Computed properties of ZnCdAt4 (I-4)

This crystal was modelled from ZnAt2 (I-42d; itself a constructed crystal) by making a 1 + 1 superlattice of Zn and Cd (001) planes.

How was it computed?
Structure relaxed by r2SCAN in our DFT code. Also run on that structure: the hybrid HSE06 (VASP). Relaxed separately: PBEsol (our DFT code).

Computing times, on virtual CPUs of a shared AMD EPYC server
Method | k-points | One run
r2SCAN (our DFT code) | 4×4×4 | 77 s on 1 CPU
PBEsol (our DFT code) | 4×4×4 | 49 s on 1 CPU
LAK (VASP) | 4×4×4 | not given
mTASK (VASP) | 4×4×4 | not given
HSE06 (VASP) | 2×2×2 | not given
DSH (VASP) | 2×2×2 | not given
One run is the wall time to compute the 6-atom cell from scratch, at fixed geometry with those k-points, plus any analysis of its bands, orbitals and charges, which differs between methods. One run of DSH (VASP) leaves out the run for its permittivity.

Spin-orbit coupling splits the 6p bands of At by 2 eV or more, so the gaps, masses and densities of states of a method without it are rough.

What does the calculation predict?
Band gap (eV): r2SCAN gives 2.15, HSE06 gives 2.59, PBEsol gives 1.49
Formation energy (eV/atom): r2SCAN gives −0.814, PBEsol gives −0.572
Volume per atom (Å³): r2SCAN gives 44.29, PBEsol gives 41.09
Mean static permittivity: r2SCAN gives 7.3, PBEsol gives 8.4
Bulk modulus (GPa): PBEsol gives 10
Harmonic-mean electron mass (m_e): r2SCAN gives 0.224, PBEsol gives 0.157

In r2SCAN the gap is direct; the valence edge is mainly At p; the conduction edge is mainly Cd s and At p. mTASK in the program VASP disagrees on the harmonic-mean electron mass, giving 0.399 m_e. PBEsol+SOC in the program VASP disagrees on the band gap, giving 0.78 eV.

What is known of its stability?
At 0 K, r2SCAN finds no imaginary vibration at the zone centre, though local-orbital rev-vdW-DF2 in the program CP2K finds it unstable against strain.

Where are the atoms?
{"space_group": "I-4 (No. 82)", "abc_angstrom": [6.61, 6.61, 12.162], "angles": [90, 90, 90], "sites": [["Cd", "2c", 0, 0.5, 0.25], ["Zn", "2a", 0, 0, 0], ["At", "8g", 0.2676, 0.2435, 0.3788]]}

Zn has 4 At at 2.72 Å; Cd has 4 At at 2.91 Å.